Relaxed surfaces of Sr2Rh3Cu (R-3m)

Miller indices refer to the conventional cell with roughly a = 5.5 Å, c = 13.2 Å. A slab's termination, or an adsorbate's site, needn't be the most stable one. Unless it was free, the lattice is the bulk crystal's, which may come from another functional.

A (10-11) slab (4 Cu, 12 Rh and 8 Sr atoms), relaxed in RPBE:
24
Lattice="5.5521 0 0 0 9.5013 0 0 0 24.4527" pbc="T T F"
Rh 2.776 2.999 8.049
Sr 0 4.753 8.117
Sr 2.776 9.393 8.152
Cu 2.776 4.803 9.925
Rh 1.28 2.297 9.962
Rh 4.272 2.297 9.962
Rh 1.351 7.124 9.979
Rh 4.201 7.124 9.979
Cu 0 9.456 10.025
Sr 2.776 9.498 11.639
Sr 0 4.745 11.669
Rh 2.776 6.319 12.141
Rh 0 1.56 12.313
Sr 2.776 3.134 12.786
Sr 0 7.882 12.816
Cu 2.776 7.924 14.43
Rh 1.425 0.755 14.476
Rh 4.128 0.755 14.476
Cu 0 3.075 14.53
Rh 1.496 5.581 14.493
Rh 4.056 5.581 14.493
Sr 2.776 3.125 16.338
Sr 0 7.987 16.303
Rh 0 4.88 16.405

A (10-11) slab with CO added as an adsorbate (1 C, 4 Cu, 1 O, 12 Rh and 8 Sr atoms, net moment 1.3 μB), relaxed in RPBE with the first 15 atoms held:
26
Lattice="5.5521 0 0 0 9.5013 0 0 0 24.4527" pbc="T T F"
Rh 2.776 2.999 6.799
Sr 0 4.753 6.867
Sr 2.776 9.393 6.902
Rh 1.28 2.297 8.712
Rh 4.272 2.297 8.712
Cu 2.776 4.803 8.675
Rh 1.351 7.124 8.729
Rh 4.201 7.124 8.729
Cu 0 9.456 8.775
Sr 0 4.745 10.419
Sr 2.776 9.498 10.389
Rh 2.776 6.319 10.891
Rh 0 1.56 11.063
Sr 2.776 3.134 11.536
Sr 0 7.882 11.566
Cu 2.785 7.855 13.132
Rh 1.477 5.565 13.228
Rh 4.079 5.56 13.229
Rh 1.379 0.718 13.325
Cu 0.001 3.066 13.295
Rh 4.174 0.71 13.367
C 2.759 0.108 14.603
Sr 2.776 3.203 15.129
Rh 0.002 4.863 15.178
Sr 0.064 8.021 15.195
O 2.713 9.192 15.799
